Relaxed structures from a DFT study of interstitial H near the interface of HfO2/SiO2 on Si0.5Ge0.5(001) strained to Si

They can include metastable forms and reference structures, such as a clean host or a free molecule. Learned potentials proposed many of the starting structures, and made any amorphous part.

A periodic cell (Ge40H5Hf33O130Si82, net moment 1 μB), relaxed in HSE06:
290
Lattice="10.8885 0 0 0 10.8885 0 1.0953 -0.3708 38.3968" pbc="T T T"
O 2.849 2.732 0.026
O 8.339 8.099 0.074
Si 9.487 9.245 0.143
Si 4.048 3.828 0.17
Si 2.03 7.053 0.219
Si 4.07 9.441 0.24
Si 1.607 1.714 0.281
Si 7.496 1.768 0.427
Si 9.117 3.583 0.446
Si 7.231 6.95 0.352
Si 0.257 8.085 1.4
Si 2.842 0.072 1.51
Si 5.651 2.695 1.529
Ge 5.625 8.214 1.539
Si 8.498 0.015 1.574
Si 3.051 5.475 1.573
Ge 0.08 2.777 1.683
Si 8.319 5.385 1.679
Si 4.263 1.356 2.924
Si 9.828 6.761 2.876
Ge 1.541 9.496 2.89
Ge 6.927 4.042 3.036
Ge 1.572 4.183 2.974
Ge 4.331 6.838 3.034
Ge 7.032 9.584 2.951
Ge 9.759 1.298 3.116
Si 8.497 8.167 4.206
Si 2.927 2.735 4.309
Si 5.59 0.001 4.357
Si 8.358 2.716 4.416
Si 0.177 5.468 4.402
Si 2.919 8.208 4.363
Ge 5.628 5.428 4.463
Ge 0.267 10.828 4.466
Ge 7.359 6.623 5.571
Ge 1.615 1.415 5.819
Ge 6.971 1.351 5.765
Ge 4.185 4.085 5.821
Si 9.745 4.057 5.783
Ge 1.56 6.835 5.761
Ge 9.676 9.491 5.8
Si 4.21 9.589 5.779
H 6.386 7.588 6.562
Si 2.932 0.032 7.212
Si 8.333 0.011 7.173
Ge 5.608 2.726 7.196
Si 11.051 2.711 7.188
Si 8.464 5.376 7.22
Si 2.878 5.497 7.204
Ge 11.071 8.158 7.222
Si 5.333 8.419 7.447
Si 9.668 1.362 8.57
Ge 1.524 4.115 8.58
Ge 6.975 4.121 8.605
Ge 1.548 9.569 8.618
Ge 6.994 9.605 8.648
Ge 4.249 1.391 8.653
Si 4.174 6.808 8.661
Ge 9.684 6.819 8.658
Si 10.971 -0.009 9.969
Si 8.321 2.708 9.975
Si 2.921 2.826 10.001
Si 5.571 5.463 10.002
Si 2.887 8.187 10.028
Si 8.327 8.206 10.039
Ge 5.656 0.076 10.094
Ge 11.062 5.452 10.074
Ge 1.522 1.38 11.236
Ge 9.602 4.077 11.414
Ge 6.943 6.82 11.398
Ge 4.278 9.529 11.428
Ge 7.017 1.438 11.541
Si 4.27 4.136 11.458
Ge 1.539 6.876 11.472
Si 9.651 9.557 11.45
Si 2.899 0.103 12.651
Ge 11.024 2.647 12.709
Si 2.95 5.531 12.831
Si 8.277 5.479 12.819
Si 11.001 8.21 12.83
Si 8.313 -0.033 12.924
Si 5.589 2.783 12.901
Ge 5.648 8.185 12.924
Ge 1.527 4.088 14.017
Ge 1.587 9.627 14.043
Si 4.215 1.331 14.159
Si 9.649 6.834 14.178
Ge 9.724 1.299 14.265
Ge 6.939 4.153 14.326
Ge 4.184 6.892 14.389
Ge 7.011 9.539 14.484
Si 10.867 5.236 15.344
Si 2.613 2.526 15.377
Si 0.527 0.21 15.527
Si 8.675 2.996 15.492
Si 3.244 8.809 15.525
Si 5.029 10.456 15.51
Si 5.822 5.796 15.673
Si 8.23 7.849 15.785
O 1.542 1.421 15.924
O 9.788 4.123 15.94
O 7.013 6.818 16.106
H 0.727 5.882 16.442
O 3.075 3.314 16.721
O 8.139 2.234 16.83
H 5.266 0.044 16.903
O 11.201 10.291 16.938
O 2.487 8.7 17.003
O 5.116 5.417 17.084
O 8.939 8.076 17.257
Si 1.291 9.384 17.878
Si 7.862 2.734 18.341
Si 2.595 3.378 18.265
O 6.473 3.558 18.27
O 10.052 5.919 18.33
O 1.076 3.984 18.376
Si 5.308 4.653 18.48
Si 9.807 7.508 18.515
O 11.24 8.252 18.545
O 9.236 3.483 18.806
O 2.672 1.896 18.877
O 3.819 4.203 18.964
Si 10.517 4.495 18.965
O 1.978 10.258 19.05
O 7.482 1.503 19.288
O 5.931 5.585 19.647
Si 2.082 0.771 19.855
O 9.03 7.759 19.946
O 0.583 1.285 20.227
O 6.688 10.081 20.301
O 10.741 4.72 20.537
Si 7.554 0.552 20.576
O 9.147 0.266 20.769
Si 6.399 5.195 21.148
O 2.957 0.615 21.196
Si 10.406 1.04 21.387
O 7.843 4.541 21.41
Si 9.22 7.995 21.543
Hf 6.023 8.805 21.627
O 5.302 4.165 21.782
O 6.401 6.668 21.845
O 10.388 8.946 21.928
O 7.095 1.214 21.966
O 3.277 5.772 22.001
O 10.05 2.421 22.232
Hf 9.736 4.472 22.151
O 4.179 8.241 22.211
O 9.337 6.581 22.388
O 7.879 8.569 22.366
O 2.871 3.164 22.513
Si 3.909 4.383 22.534
O 1.584 7.715 22.479
O 11.054 0.283 22.665
Si 3.044 7.201 22.701
O 5.438 10.269 22.905
Hf 3.162 1.049 23.111
O 11.3 4.815 23.475
Hf 0.722 9.244 23.453
O 2.617 9.971 23.608
Hf 7.606 6.647 23.657
Hf 6.603 0.858 23.855
O 4.917 1.95 23.906
O 1.604 1.826 24.048
O 3.863 4.617 24.185
O 6.496 5.021 24.154
Hf 10.458 1.551 24.282
O 8.428 1.994 24.333
O 8.879 4.877 24.272
O 3.376 7.225 24.373
O 5.907 7.621 24.378
Hf 1.866 3.838 24.504
Hf 4.469 9.205 24.454
O 11.489 7.837 24.985
Hf 10.452 6.041 25.057
O 8.759 7.451 25.111
O 10.665 10.617 25.062
O 6.247 10.164 25.221
Hf 7.524 3.618 25.343
Hf 5.07 5.93 25.32
O 3.739 0.339 25.392
O 11.029 3.075 25.587
O 1.403 5.493 25.782
O 6.6 1.685 25.858
Hf 4.565 2.197 26.038
O 2.739 3.012 26.217
O 5.612 4.017 26.26
Hf 2.183 7.324 26.335
O 3.737 8.782 26.353
O 6.73 6.272 26.655
O 3.782 6.036 26.835
O 8.637 9.772 26.85
O 9.816 6.001 26.933
Hf 6.853 -0.241 27.082
Hf 8.331 7.586 27.111
Hf 10.556 10.431 27.115
O 1.486 0.777 27.181
O 8.015 3.757 27.237
O 1.309 9.124 27.199
Hf 3.048 10.476 27.238
O 9.96 1.46 27.368
Hf 0.967 2.714 27.486
O 4.722 0.899 27.674
O 6.536 8.823 27.884
Hf 6.541 4.92 28.223
O 10.004 7.937 28.348
O 1.971 6.904 28.392
O 7.293 1.142 28.508
O 10.417 3.916 28.527
O 2.273 3.788 28.643
Hf 8.904 2.5 28.705
O 4.94 3.678 28.792
Hf 3.407 5.473 28.815
O 8.055 6.175 28.872
Hf 9.987 5.86 29.072
O 5.248 6.397 29.169
O 2.801 9.72 29.198
O 10.654 10.33 29.194
Hf 0.862 8.512 29.302
Hf 5.629 1.883 29.529
O 0.958 1.869 29.681
O 7.33 3.466 29.735
Hf 5.804 8.332 29.713
O 5.44 10.482 29.971
O 3.766 1.507 30.223
O 11.097 6.936 30.436
Hf 2.393 2.971 30.524
O 9.303 1.871 30.591
O 2.933 5.104 30.699
O 7.414 8.206 30.697
Hf 3.645 10.366 30.845
Hf 10.929 0.485 30.905
O 9.577 4.645 31.082
O 4.448 8.48 31.214
O 0.936 9.356 31.208
O 5.889 2.494 31.57
Hf 7.964 3.238 31.723
O 1.981 0.844 31.925
O 1.102 3.685 31.982
Si 10.621 4.489 32.292
Si 7.752 8.403 32.261
O 3.547 3.385 32.386
O 7.115 4.918 32.417
O 9.21 7.845 32.523
Hf 11.199 7.86 32.466
O 9.916 0.091 32.596
O 2.438 7.209 32.578
O 7.501 9.949 32.632
Si 4.865 2.595 32.84
Hf 2.553 5.184 32.778
O 11.279 5.806 32.938
O 7.851 1.701 32.953
O 3.254 9.836 33.015
O 6.548 7.587 33.081
Si 8.447 0.241 33.241
O 4.286 1.115 33.202
Si 2.78 0.468 33.312
O 4.775 5.95 33.27
Hf 4.099 7.949 33.276
O 9.822 3.57 33.399
Si 6.422 5.938 33.422
O 5.463 3.301 34.181
O 11.229 8.697 34.264
O 1.959 0.767 34.63
O 2.481 5.205 34.737
O 7.23 5.841 34.835
O 8.299 0.051 34.86
Si 10.03 3.414 35.059
O 3.462 7.62 35.131
O 11.552 2.861 35.414
O 8.836 2.484 35.58
O 9.675 4.89 35.594
O 9.311 7.441 35.581
O 3.525 2.51 35.664
Si 5.148 2.772 35.706
Si 10.803 8.121 35.699
O 6.239 1.551 35.831
Si 1.996 1.927 35.771
Si 8.533 6.04 35.795
Si 2.496 6.454 35.756
Si 7.85 1.223 35.873
O 11.881 6.976 36.064
O 10.849 9.196 36.946
O 5.479 3.758 36.964
O 1.913 1.217 37.223
O 2.94 5.884 37.211
O 7.922 5.956 37.295
O 8.18 0.754 37.371
H 5.783 9.647 37.415
H 10.684 3.624 37.508
O 4.076 7.938 38.188

A periodic cell (Ge40H5Hf33O130Si82, charge -1), relaxed in HSE06:
290
Lattice="10.8885 0 0 0 10.8885 0 1.0953 -0.3708 38.3968" pbc="T T T"
O 8.306 8.098 0.046
Si 4.021 3.83 0.175
Si 9.451 9.244 0.156
Si 4.023 9.416 0.248
Si 1.595 1.711 0.279
Si 1.958 7.039 0.258
Si 7.204 6.949 0.358
Si 7.467 1.784 0.455
Si 9.094 3.588 0.463
Si 2.823 0.072 1.511
Si 0.189 8.084 1.454
Ge 5.59 8.198 1.545
Si 8.461 0.013 1.58
Si 5.625 2.725 1.559
Si 3.01 5.46 1.579
Ge 0.068 2.774 1.676
Si 8.291 5.391 1.695
Si 4.239 1.359 2.93
Ge 1.525 9.499 2.894
Ge 1.538 4.175 2.991
Ge 4.305 6.805 3.038
Si 9.747 6.766 2.95
Ge 7.002 9.575 2.958
Ge 9.747 1.292 3.106
Ge 6.903 4.071 3.074
Si 2.904 2.727 4.321
Si 8.37 8.143 4.311
Si 2.909 8.199 4.349
Si 5.574 0.003 4.355
Si 8.347 2.714 4.401
Si 0.157 5.475 4.421
Ge 5.608 5.452 4.523
Ge 0.244 10.817 4.467
Ge 6.985 1.339 5.755
Ge 1.599 1.393 5.821
Ge 4.169 4.057 5.839
Si 9.692 4.078 5.779
Ge 1.574 6.826 5.766
Ge 7.047 6.853 5.842
Si 4.257 9.521 5.768
Ge 9.664 9.476 5.805
Si 2.938 -0.027 7.185
Si 8.346 0.006 7.18
Ge 5.62 2.695 7.194
Si 11.004 2.711 7.174
Si 8.383 5.426 7.209
Si 2.876 5.478 7.224
Ge 11.07 8.14 7.223
Si 5.593 8.181 7.203
Ge 1.45 4.118 8.546
Ge 4.275 1.304 8.608
Si 9.688 1.339 8.582
Ge 6.984 4.093 8.613
Si 4.255 6.803 8.596
Ge 7.014 9.525 8.589
Ge 1.544 9.554 8.62
Ge 9.677 6.803 8.658
H 4.122 4.008 8.847
Si 3.174 3.052 9.759
Ge 5.673 -0.005 10.046
Si 11.049 0.036 9.997
Si 8.345 2.693 9.974
Si 5.574 5.437 9.999
Si 2.945 8.177 9.978
Si 8.366 8.216 10.04
Ge 11.044 5.436 10.074
Ge 1.685 1.515 11.101
Ge 9.618 4.053 11.432
Ge 1.593 6.847 11.426
Ge 6.97 6.806 11.37
Ge 4.288 9.514 11.433
Si 9.707 9.571 11.432
Ge 7.025 1.394 11.499
Si 4.322 4.149 11.521
Si 2.906 0.137 12.598
Ge 11.093 2.609 12.653
Si 8.301 5.48 12.812
Si 11.06 8.202 12.794
Si 8.347 -0.041 12.907
Si 5.627 2.753 12.903
Si 2.976 5.524 12.853
Ge 5.678 8.168 12.907
Ge 1.535 4.073 14.006
Ge 1.63 9.637 14.014
Si 4.236 1.313 14.143
Ge 9.762 1.309 14.236
Si 9.694 6.832 14.155
Ge 6.977 4.137 14.313
Ge 4.21 6.897 14.39
Ge 7.033 9.533 14.465
Si 10.894 5.23 15.336
Si 2.636 2.514 15.358
Si 0.552 0.206 15.501
Si 8.717 3 15.48
Si 3.275 8.818 15.514
Si 5.058 10.455 15.502
Si 5.856 5.785 15.65
Si 8.259 7.844 15.757
O 1.57 1.41 15.928
O 9.817 4.127 15.967
O 7.059 6.794 16.093
H 0.753 5.88 16.435
O 3.098 3.301 16.714
O 8.172 2.236 16.824
H 5.301 0.048 16.895
O 11.216 10.288 16.92
O 2.51 8.704 16.999
O 5.159 5.407 17.075
O 8.956 8.071 17.247
Si 1.307 9.384 17.856
Si 2.617 3.375 18.249
Si 7.889 2.726 18.329
O 6.495 3.542 18.296
O 10.072 5.92 18.342
O 1.099 3.983 18.382
Si 5.331 4.644 18.466
Si 9.825 7.511 18.499
O 11.257 8.257 18.542
O 9.255 3.479 18.82
O 2.689 1.901 18.887
O 3.841 4.2 18.955
Si 10.538 4.492 18.956
O 1.983 10.258 19.045
O 7.521 1.489 19.28
O 5.942 5.579 19.645
Si 2.087 0.769 19.842
O 9.05 7.763 19.942
O 0.587 1.284 20.224
O 6.698 10.08 20.304
O 10.756 4.712 20.537
Si 7.565 0.551 20.573
O 9.154 0.254 20.798
Si 6.4 5.188 21.144
O 2.954 0.612 21.194
Si 10.419 1.037 21.388
O 7.845 4.541 21.427
Si 9.227 7.99 21.537
Hf 6.028 8.797 21.615
O 5.302 4.16 21.785
O 6.394 6.659 21.848
O 7.092 1.22 21.959
O 3.279 5.772 22.005
O 10.382 8.947 21.951
Hf 9.745 4.471 22.139
O 10.059 2.417 22.238
O 4.183 8.241 22.223
O 9.345 6.577 22.388
O 7.879 8.555 22.358
O 2.867 3.166 22.514
Si 3.909 4.381 22.533
O 1.587 7.715 22.484
O 11.079 0.286 22.666
Si 3.046 7.2 22.705
O 5.454 10.258 22.902
Hf 3.154 1.049 23.101
O 11.301 4.815 23.48
Hf 0.726 9.245 23.458
Hf 7.607 6.637 23.649
O 2.625 9.971 23.612
Hf 6.604 0.857 23.845
O 4.913 1.941 23.9
O 1.608 1.83 24.058
O 3.864 4.612 24.187
O 6.496 5.016 24.16
Hf 10.461 1.553 24.279
O 8.43 1.99 24.334
O 8.88 4.875 24.278
O 3.377 7.221 24.378
O 5.91 7.614 24.383
Hf 4.476 9.2 24.449
Hf 1.866 3.84 24.507
O 11.489 7.838 24.991
Hf 10.45 6.042 25.057
O 8.754 7.448 25.11
O 10.664 10.619 25.063
O 6.247 10.165 25.22
Hf 7.526 3.616 25.344
Hf 5.071 5.927 25.322
O 3.739 0.34 25.401
O 11.028 3.074 25.591
O 1.401 5.494 25.786
O 6.598 1.686 25.853
Hf 4.563 2.194 26.033
O 2.74 3.013 26.223
O 5.612 4.015 26.265
Hf 2.184 7.325 26.339
O 3.736 8.783 26.353
O 6.726 6.275 26.662
O 3.781 6.034 26.838
O 8.636 9.772 26.85
O 9.813 6.004 26.934
Hf 6.853 -0.237 27.08
Hf 8.329 7.585 27.109
Hf 10.556 10.432 27.117
O 1.485 0.777 27.184
O 8.014 3.759 27.239
O 1.309 9.126 27.202
Hf 3.048 10.476 27.24
O 9.957 1.46 27.372
Hf 0.965 2.715 27.489
O 4.722 0.904 27.675
O 6.53 8.832 27.888
Hf 6.539 4.921 28.227
O 10.002 7.939 28.349
O 1.973 6.909 28.396
O 7.289 1.146 28.508
O 10.414 3.918 28.527
O 2.268 3.792 28.646
Hf 8.902 2.503 28.709
O 4.936 3.687 28.8
Hf 3.407 5.474 28.822
O 8.053 6.178 28.874
Hf 9.984 5.861 29.076
O 5.246 6.402 29.173
O 2.799 9.724 29.205
O 10.65 10.332 29.196
Hf 0.858 8.513 29.307
Hf 5.625 1.887 29.532
O 0.95 1.872 29.681
O 7.327 3.468 29.737
Hf 5.796 8.339 29.718
O 5.438 10.493 29.978
O 3.758 1.513 30.219
O 11.095 6.935 30.435
Hf 2.385 2.975 30.528
O 9.299 1.874 30.593
O 2.925 5.107 30.702
O 7.406 8.215 30.699
Hf 10.922 0.487 30.91
Hf 3.643 10.373 30.852
O 9.571 4.65 31.077
O 4.443 8.487 31.218
O 0.921 9.357 31.213
O 5.879 2.501 31.57
Hf 7.958 3.241 31.73
O 1.974 0.844 31.92
O 1.092 3.686 31.984
Si 10.611 4.492 32.293
Si 7.744 8.403 32.266
O 3.536 3.385 32.386
O 7.102 4.922 32.412
O 9.201 7.838 32.516
Hf 11.19 7.864 32.48
O 9.906 0.098 32.599
O 2.428 7.213 32.584
O 7.499 9.947 32.644
Si 4.855 2.598 32.842
Hf 2.545 5.186 32.788
O 7.838 1.698 32.946
O 11.271 5.807 32.938
O 3.24 9.838 33.018
O 6.538 7.587 33.08
O 4.277 1.113 33.188
Si 8.439 0.244 33.252
Si 2.769 0.471 33.313
O 4.762 5.953 33.267
Hf 4.086 7.951 33.291
O 9.803 3.574 33.392
Si 6.41 5.938 33.424
O 5.45 3.305 34.18
O 11.2 8.712 34.265
O 1.941 0.774 34.622
O 2.476 5.209 34.741
O 7.214 5.84 34.833
O 8.288 0.064 34.87
Si 10.012 3.42 35.06
O 3.449 7.616 35.138
O 11.534 2.865 35.401
O 3.505 2.517 35.642
O 8.81 2.495 35.568
O 9.662 4.902 35.578
O 9.286 7.449 35.571
Si 5.129 2.779 35.712
Si 10.777 8.129 35.705
O 6.217 1.554 35.819
Si 1.978 1.931 35.771
Si 8.515 6.044 35.801
Si 2.475 6.454 35.771
Si 7.828 1.234 35.886
O 11.854 6.975 36.034
O 5.46 3.766 36.961
O 10.835 9.193 36.953
O 1.897 1.216 37.213
O 2.887 5.886 37.229
O 7.905 5.946 37.294
O 8.15 0.784 37.384
H 5.718 9.592 37.397
H 10.631 3.621 37.51
O 3.991 7.935 38.223
O 3.939 2.343 38.385

A periodic cell (Ge40H5Hf33O130Si82, net moment 1 μB), relaxed in HSE06:
290
Lattice="10.8885 0 0 0 10.8885 0 1.0953 -0.3708 38.3968" pbc="T T T"
O 2.867 2.756 0.008
Si 4.044 3.879 0.15
O 8.339 8.132 0.065
Si 9.482 9.282 0.133
Si 2.009 7.079 0.224
Si 4.07 9.457 0.228
Si 1.621 1.745 0.271
Si 7.239 6.977 0.349
Si 7.499 1.821 0.427
Si 9.133 3.621 0.446
Si 0.246 8.127 1.406
Si 2.859 0.106 1.494
Si 5.667 2.792 1.516
Ge 5.628 8.238 1.532
Si 8.494 0.054 1.56
Si 3.035 5.5 1.568
Ge 0.092 2.802 1.678
Si 8.336 5.422 1.684
Si 4.277 1.434 2.872
Si 9.826 6.802 2.894
Ge 1.557 9.528 2.879
Ge 7.039 9.618 2.937
Ge 1.566 4.21 2.98
Ge 4.334 6.849 3.019
Ge 9.763 1.325 3.108
Ge 6.943 4.105 3.064
Si 8.464 8.187 4.234
Si 5.607 0.094 4.289
Si 2.935 2.759 4.301
Si 2.939 8.229 4.346
Si 8.37 2.745 4.418
Si 0.187 5.505 4.41
Ge 5.639 5.497 4.498
Ge 0.271 10.844 4.453
Ge 7.184 6.86 5.721
Si 4.267 9.658 5.674
Ge 1.625 1.419 5.805
Ge 6.997 1.363 5.768
Ge 4.204 4.096 5.812
Si 9.732 4.103 5.791
Ge 1.593 6.854 5.77
Ge 9.688 9.507 5.798
Ge 5.9 8.489 6.914
Si 2.958 0.021 7.191
Si 8.373 0.033 7.194
Ge 5.624 2.732 7.19
Si 11.046 2.718 7.18
Si 2.853 5.445 7.211
Si 8.404 5.448 7.201
Ge 11.081 8.16 7.218
H 4.976 7.459 7.929
Ge 4.274 1.371 8.636
Si 9.708 1.367 8.58
Ge 1.52 4.071 8.587
Ge 6.994 4.114 8.608
Ge 1.58 9.548 8.608
Si 7.096 9.612 8.618
Ge 9.698 6.807 8.652
Si 4.028 6.552 8.88
Ge 5.685 -0.004 10.022
Si 11.003 -0.03 9.97
Si 8.336 2.689 9.977
Si 2.941 2.787 10.005
Si 8.335 8.202 10.018
Si 5.587 5.36 10.088
Ge 11.066 5.427 10.071
Si 2.875 8.157 10.065
Ge 1.544 1.35 11.251
Ge 9.609 4.057 11.422
Ge 6.957 6.804 11.393
Ge 4.305 9.5 11.42
Si 9.667 9.53 11.448
Ge 7.019 1.376 11.507
Si 4.282 4.051 11.507
Ge 1.53 6.84 11.49
Si 2.928 0.072 12.658
Ge 11.034 2.622 12.712
Si 2.961 5.492 12.832
Si 8.287 5.462 12.823
Si 11.001 8.181 12.846
Si 8.322 -0.066 12.916
Si 5.604 2.695 12.924
Ge 5.658 8.152 12.928
Ge 1.539 4.057 14.025
Ge 1.608 9.594 14.042
Si 4.231 1.275 14.198
Si 9.657 6.804 14.195
Ge 9.73 1.268 14.262
Ge 6.954 4.112 14.314
Ge 4.191 6.853 14.388
Ge 7.021 9.504 14.487
Si 2.622 2.492 15.386
Si 10.882 5.205 15.354
Si 0.537 0.177 15.52
Si 8.688 2.968 15.493
Si 3.25 8.763 15.536
Si 5.04 10.398 15.537
Si 5.83 5.752 15.666
Si 8.233 7.814 15.79
O 1.54 1.395 15.929
O 9.803 4.09 15.947
O 7.019 6.776 16.104
H 0.741 5.85 16.453
O 3.074 3.288 16.728
O 8.14 2.216 16.831
H 5.284 -0.025 16.933
O 11.206 10.255 16.928
O 2.487 8.66 17.011
O 5.122 5.376 17.077
O 8.931 8.052 17.264
Si 1.292 9.354 17.88
Si 7.865 2.711 18.343
Si 2.594 3.357 18.271
O 6.474 3.531 18.287
O 10.049 5.897 18.332
O 1.077 3.965 18.384
Si 5.309 4.628 18.483
Si 9.803 7.485 18.52
O 11.236 8.229 18.551
O 9.237 3.46 18.811
O 2.671 1.875 18.883
O 3.819 4.183 18.968
Si 10.517 4.475 18.97
O 1.977 10.237 19.047
O 7.491 1.472 19.281
O 5.929 5.57 19.644
Si 2.076 0.749 19.856
O 9.027 7.741 19.95
O 0.576 1.262 20.224
O 6.684 10.064 20.304
O 10.738 4.706 20.541
Si 7.55 0.534 20.579
O 9.142 0.246 20.782
Si 6.396 5.184 21.147
O 2.948 0.596 21.2
Si 10.403 1.026 21.389
O 7.839 4.531 21.412
Si 9.217 7.983 21.546
Hf 6.017 8.791 21.631
O 5.297 4.155 21.783
O 6.396 6.657 21.844
O 10.383 8.937 21.93
O 7.086 1.206 21.962
O 3.272 5.763 22.003
O 10.047 2.409 22.231
Hf 9.731 4.461 22.153
O 4.171 8.232 22.208
O 9.335 6.57 22.392
O 7.876 8.556 22.368
O 2.866 3.155 22.512
Si 3.904 4.373 22.534
O 1.577 7.705 22.482
O 11.055 0.275 22.669
Si 3.038 7.193 22.702
O 5.434 10.26 22.906
Hf 3.155 1.04 23.112
O 11.295 4.807 23.476
Hf 0.717 9.236 23.455
O 2.612 9.961 23.611
Hf 7.602 6.639 23.657
Hf 6.598 0.852 23.853
O 4.912 1.944 23.903
O 1.6 1.821 24.052
O 3.858 4.607 24.186
O 6.491 5.015 24.155
Hf 10.454 1.545 24.284
O 8.423 1.988 24.331
O 8.874 4.87 24.275
O 3.372 7.218 24.374
O 5.902 7.616 24.373
Hf 1.86 3.833 24.505
Hf 4.464 9.199 24.454
O 11.483 7.832 24.988
Hf 10.447 6.036 25.057
O 8.753 7.447 25.11
O 10.658 10.613 25.064
O 6.239 10.161 25.222
Hf 7.519 3.613 25.342
Hf 5.064 5.925 25.318
O 3.731 0.338 25.39
O 11.023 3.071 25.588
O 1.398 5.489 25.783
O 6.594 1.682 25.856
Hf 4.559 2.197 26.034
O 2.733 3.009 26.22
O 5.606 4.014 26.261
Hf 2.177 7.322 26.336
O 3.73 8.78 26.353
O 6.722 6.274 26.654
O 3.777 6.034 26.835
O 8.629 9.774 26.848
O 9.811 6.002 26.933
Hf 6.846 -0.239 27.082
Hf 8.325 7.587 27.108
Hf 10.549 10.43 27.117
O 1.478 0.777 27.182
O 8.01 3.76 27.235
O 1.304 9.125 27.198
Hf 3.041 10.476 27.235
O 9.953 1.46 27.368
Hf 0.961 2.715 27.487
O 4.714 0.902 27.671
O 6.529 8.826 27.884
Hf 6.536 4.924 28.223
O 10 7.942 28.344
O 1.965 6.906 28.392
O 7.285 1.146 28.508
O 10.411 3.919 28.526
O 2.267 3.792 28.644
Hf 8.898 2.503 28.703
O 4.934 3.686 28.795
Hf 3.404 5.475 28.817
O 8.05 6.181 28.87
Hf 9.983 5.863 29.071
O 5.245 6.402 29.17
O 2.796 9.723 29.196
O 10.647 10.334 29.196
Hf 0.858 8.516 29.3
Hf 5.622 1.888 29.527
O 0.951 1.873 29.681
O 7.325 3.473 29.733
Hf 5.8 8.338 29.714
O 5.433 10.489 29.97
O 3.759 1.513 30.222
O 11.091 6.943 30.435
Hf 2.386 2.976 30.525
O 9.297 1.878 30.591
O 2.925 5.112 30.7
O 7.411 8.222 30.698
Hf 3.637 10.372 30.843
Hf 10.922 0.491 30.907
O 9.572 4.655 31.075
O 4.442 8.487 31.214
O 0.933 9.363 31.207
O 5.883 2.503 31.565
Hf 7.958 3.247 31.722
O 1.976 0.852 31.925
O 1.095 3.692 31.981
Si 10.615 4.499 32.287
Si 7.748 8.415 32.263
O 3.539 3.393 32.384
O 7.112 4.929 32.416
O 9.206 7.854 32.522
Hf 11.195 7.868 32.464
O 9.91 0.105 32.6
O 2.434 7.218 32.579
O 7.499 9.958 32.643
Si 4.86 2.605 32.834
Hf 2.547 5.193 32.779
O 11.274 5.814 32.934
O 7.843 1.712 32.952
O 3.25 9.847 33.014
O 6.543 7.597 33.079
Si 8.442 0.255 33.247
O 4.283 1.126 33.202
Si 2.777 0.478 33.311
O 4.771 5.96 33.271
Hf 4.096 7.959 33.276
O 9.813 3.583 33.393
Si 6.418 5.948 33.422
O 5.46 3.318 34.17
O 11.225 8.716 34.257
O 1.956 0.782 34.629
O 2.475 5.222 34.739
O 7.228 5.856 34.835
O 8.292 0.076 34.869
Si 10.025 3.434 35.053
O 3.458 7.635 35.132
O 11.545 2.878 35.406
O 8.828 2.511 35.578
O 9.677 4.913 35.584
O 9.305 7.464 35.577
O 3.517 2.536 35.651
Si 5.14 2.801 35.698
Si 10.797 8.144 35.693
O 6.231 1.582 35.834
Si 1.992 1.949 35.764
Si 8.533 6.06 35.792
Si 2.489 6.473 35.756
Si 7.84 1.252 35.876
O 11.874 6.998 36.059
O 5.466 3.805 36.941
O 10.848 9.224 36.935
O 1.915 1.246 37.22
O 2.925 5.909 37.216
O 7.931 5.972 37.296
O 8.168 0.798 37.379
H 5.777 9.648 37.392
H 10.697 3.671 37.509
O 4.06 7.962 38.196
